Relaxed structures: Sn5Te6

In Sn5Te6, every Te atom was replaced by S or Se. Each began in the structure of Sn5Te6, and the atoms and the lattice relaxed within its symmetry.

Sn5Te6 (R-3m), relaxed in rev-vdW-DF2 (VASP):
{"group": "R-3m", "cell": {"a": 4.388, "c": 63.629}, "sites": [["Sn", "3a", 0, 0, 0], ["Sn", "6c", 0, 0, 0.2736], ["Sn", "6c", 0, 0, 0.4538], ["Te", "6c", 0, 0, 0.0871], ["Te", "6c", 0, 0, 0.1876], ["Te", "6c", 0, 0, 0.3623]]}

Sn5Te6 (R-3m), relaxed in vdW-DF-cx (SIESTA):
{"group": "R-3m", "cell": {"a": 4.38, "c": 63.277}, "sites": [["Sn", "3a", 0, 0, 0], ["Sn", "6c", 0, 0, 0.2734], ["Sn", "6c", 0, 0, 0.4539], ["Te", "6c", 0, 0, 0.0876], ["Te", "6c", 0, 0, 0.1871], ["Te", "6c", 0, 0, 0.3625]]}

Sn5S6 (R-3m), relaxed in rev-vdW-DF2 (VASP):
{"group": "R-3m", "cell": {"a": 3.989, "c": 57.48}, "sites": [["S", "6c", 0, 0, 0.0864], ["S", "6c", 0, 0, 0.1886], ["S", "6c", 0, 0, 0.362], ["Sn", "3a", 0, 0, 0], ["Sn", "6c", 0, 0, 0.2732], ["Sn", "6c", 0, 0, 0.4548]]}

Sn5S6 (R-3m), relaxed in vdW-DF-cx (SIESTA):
{"group": "R-3m", "cell": {"a": 3.984, "c": 56.845}, "sites": [["S", "6c", 0, 0, 0.0878], ["S", "6c", 0, 0, 0.1875], ["S", "6c", 0, 0, 0.3626], ["Sn", "3a", 0, 0, 0], ["Sn", "6c", 0, 0, 0.2727], ["Sn", "6c", 0, 0, 0.4553]]}

Sn5Se6 (R-3m), relaxed in rev-vdW-DF2 (VASP):
{"group": "R-3m", "cell": {"a": 4.151, "c": 59.439}, "sites": [["Se", "6c", 0, 0, 0.0873], ["Se", "6c", 0, 0, 0.1875], ["Se", "6c", 0, 0, 0.3624], ["Sn", "3a", 0, 0, 0], ["Sn", "6c", 0, 0, 0.2731], ["Sn", "6c", 0, 0, 0.4548]]}

Sn5Se6 (R-3m), relaxed in vdW-DF-cx (SIESTA):
{"group": "R-3m", "cell": {"a": 4.159, "c": 59.143}, "sites": [["Se", "6c", 0, 0, 0.0879], ["Se", "6c", 0, 0, 0.187], ["Se", "6c", 0, 0, 0.3627], ["Sn", "3a", 0, 0, 0], ["Sn", "6c", 0, 0, 0.2729], ["Sn", "6c", 0, 0, 0.4551]]}

Sn5Se6 (R-3m), held on the lattice of Sn5Te6, relaxed in r2SCAN+rVV10 (VASP):
{"group": "R-3m", "cell": {"a": 4.358, "c": 63.905}, "sites": [["Se", "6c", 0, 0, 0.0746], ["Se", "6c", 0, 0, 0.2067], ["Se", "6c", 0, 0, 0.358], ["Sn", "3a", 0, 0, 0], ["Sn", "6c", 0, 0, 0.2808], ["Sn", "6c", 0, 0, 0.4399]]}

Sn5Se6 (R-3m), held on the lattice of Sn5Te6, relaxed in rev-vdW-DF2 (VASP):
{"group": "R-3m", "cell": {"a": 4.388, "c": 63.625}, "sites": [["Se", "6c", 0, 0, 0.0761], ["Se", "6c", 0, 0, 0.2047], ["Se", "6c", 0, 0, 0.3586], ["Sn", "3a", 0, 0, 0], ["Sn", "6c", 0, 0, 0.28], ["Sn", "6c", 0, 0, 0.4414]]}

Sn5Se6 (R-3m), held on the lattice of Sn5Te6, relaxed in vdW-DF-cx (SIESTA):
{"group": "R-3m", "cell": {"a": 4.38, "c": 63.282}, "sites": [["Se", "6c", 0, 0, 0.0783], ["Se", "6c", 0, 0, 0.2009], ["Se", "6c", 0, 0, 0.3593], ["Sn", "3a", 0, 0, 0], ["Sn", "6c", 0, 0, 0.2785], ["Sn", "6c", 0, 0, 0.4444]]}
